Relaxed crystal structures

Ca4MgCu (F-43m), relaxed in r2SCAN:
{"group": "F-43m", "cell": {"a": 14.568}, "sites": [["Ca", "16e", 0.0964, 0.0964, 0.0964], ["Ca", "24f", 0.3102, 0, 0], ["Ca", "24g", 0.5569, 0.25, 0.25], ["Mg", "16e", 0.3274, 0.3274, 0.3274], ["Cu", "16e", 0.8904, 0.8904, 0.8904]]}

MgCu4In (F-43m), relaxed in PBEsol:
{"group": "F-43m", "cell": {"a": 6.959}, "sites": [["Mg", "4a", 0, 0, 0], ["Cu", "16e", 0.6252, 0.6252, 0.6252], ["In", "4c", 0.25, 0.25, 0.25]]}

NdMgCu4 (F-43m), relaxed in r2SCAN:
{"group": "F-43m", "cell": {"a": 7.268}, "sites": [["Nd", "4a", 0, 0, 0], ["Mg", "4c", 0.25, 0.25, 0.25], ["Cu", "16e", 0.6229, 0.6229, 0.6229]]}

MgCu4Sn (F-43m), relaxed in r2SCAN:
{"group": "F-43m", "cell": {"a": 6.989}, "sites": [["Mg", "4a", 0, 0, 0], ["Cu", "16e", 0.6255, 0.6255, 0.6255], ["Sn", "4c", 0.25, 0.25, 0.25]]}
